Relaxed structures: K2MoCl4Br2

In K2MoCl4Br2, a fraction x of the K atoms was replaced by Rb. Every composition used one cell of 9 atoms with 2 of these sites, and the atoms and the lattice relaxed.

K2MoCl4Br2 (C2/m), spin-polarized, unstable to distortion according to a learned potential, relaxed in PBEsol:
{"group": "C2/m", "cell": {"a": 9.623, "b": 10.196, "c": 6.944, "beta": 133.73}, "sites": [["Br", "4i", 0.2127, 0.5, 0.9986], ["Cl", "4h", 0, 0.2671, 0.5], ["Cl", "4i", 0.2245, 0, 0.4344], ["K", "4g", 0, 0.2352, 0], ["Mo", "2d", 0, 0.5, 0.5]]}

K2MoCl4Br2 (C2/m), spin-polarized, unstable to distortion according to a learned potential, relaxed in r2SCAN:
{"group": "C2/m", "cell": {"a": 9.714, "b": 9.975, "c": 7.219, "beta": 132.16}, "sites": [["Br", "4i", 0.2112, 0.5, 0.9805], ["Cl", "4h", 0, 0.2624, 0.5], ["Cl", "4i", 0.2317, 0, 0.4477], ["K", "4g", 0, 0.2337, 0], ["Mo", "2d", 0, 0.5, 0.5]]}

K2MoCl4Br2 (C2/m), spin-polarized, unstable to distortion according to a learned potential, relaxed in HISS:
{"group": "C2/m", "cell": {"a": 9.847, "b": 10.055, "c": 7.264, "beta": 132.26}, "sites": [["Br", "4i", 0.2315, 0.5, 0.0262], ["Cl", "4h", 0, 0.2339, 0.5], ["Cl", "4i", 0.2065, 0, 0.4388], ["K", "4g", 0, 0.2345, 0], ["Mo", "2c", 0, 0, 0.5]]}

RbKMoCl4Br2 (C2), spin-polarized, relaxed in PBEsol:
{"group": "C2", "cell": {"a": 9.961, "b": 10.008, "c": 7.083, "beta": 134.64}, "sites": [["Br", "4c", 0.2411, 0.5009, 0.9987], ["Cl", "2b", 0, 0.2362, 0.5], ["Cl", "2b", 0, 0.7633, 0.5], ["Cl", "4c", 0.2293, 0.9985, 0.4841], ["K", "2a", 0, 0.7554, 0], ["Mo", "2b", 0, 0.9997, 0.5], ["Rb", "2a", 0, 0.2466, 0]]}

RbKMoCl4Br2 (C2), spin-polarized, relaxed in HISS:
{"group": "C2", "cell": {"a": 10.014, "b": 10.11, "c": 7.339, "beta": 132.81}, "sites": [["Br", "4c", 0.2448, 0.5017, 0.024], ["Cl", "2b", 0, 0.2325, 0.5], ["Cl", "2b", 0, 0.7667, 0.5], ["Cl", "4c", 0.2177, 0.9973, 0.4664], ["K", "2a", 0, 0.7613, 0], ["Mo", "2b", 0, 0.9999, 0.5], ["Rb", "2a", 0, 0.2416, 0]]}

Rb2MoCl4Br2 (I4/mmm), spin-polarized, relaxed in PBEsol:
{"group": "I4/mmm", "cell": {"a": 7.143, "c": 10.058}, "sites": [["Br", "4e", 0, 0, 0.2487], ["Cl", "8h", 0.2344, 0.2344, 0.5], ["Mo", "2b", 0, 0, 0.5], ["Rb", "4d", 0, 0.5, 0.25]]}

Rb2MoCl4Br2 (I4/mmm), spin-polarized, relaxed in HISS:
{"group": "I4/mmm", "cell": {"a": 7.197, "c": 10.761}, "sites": [["Br", "4e", 0, 0, 0.2387], ["Cl", "8h", 0.2314, 0.2314, 0], ["Mo", "2a", 0, 0, 0], ["Rb", "4d", 0, 0.5, 0.25]]}
